Relaxed crystal structures

CaZrTaN3 (P3m1), relaxed in r2SCAN:
{"group": "P3m1", "cell": {"a": 3.225, "c": 8.092}, "sites": [["Ta", "1a", 0, 0, 0], ["N", "1c", "2/3", "1/3", 0.1423], ["Ca", "1b", "1/3", "2/3", 0.3388], ["N", "1a", 0, 0, 0.5347], ["Zr", "1c", "2/3", "1/3", 0.6851], ["N", "1b", "1/3", "2/3", 0.8526]]}

HfTiN2 (I41/amd), relaxed in PBE:
{"group": "I4_1/amd", "origin": 1, "cell": {"a": 4.423, "c": 8.821}, "sites": [["Ti", "4a", 0, 0, 0], ["Hf", "4b", 0, 0, 0.5], ["N", "8e", 0, 0, 0.2478]]}

HfZr2N3 (Immm), relaxed in r2SCAN:
{"group": "Immm", "cell": {"a": 3.225, "b": 4.563, "c": 9.709}, "sites": [["Zr", "4i", 0, 0, 0.3315], ["Hf", "2a", 0, 0, 0], ["N", "2d", 0.5, 0, 0.5], ["N", "4j", 0.5, 0, 0.1608]]}
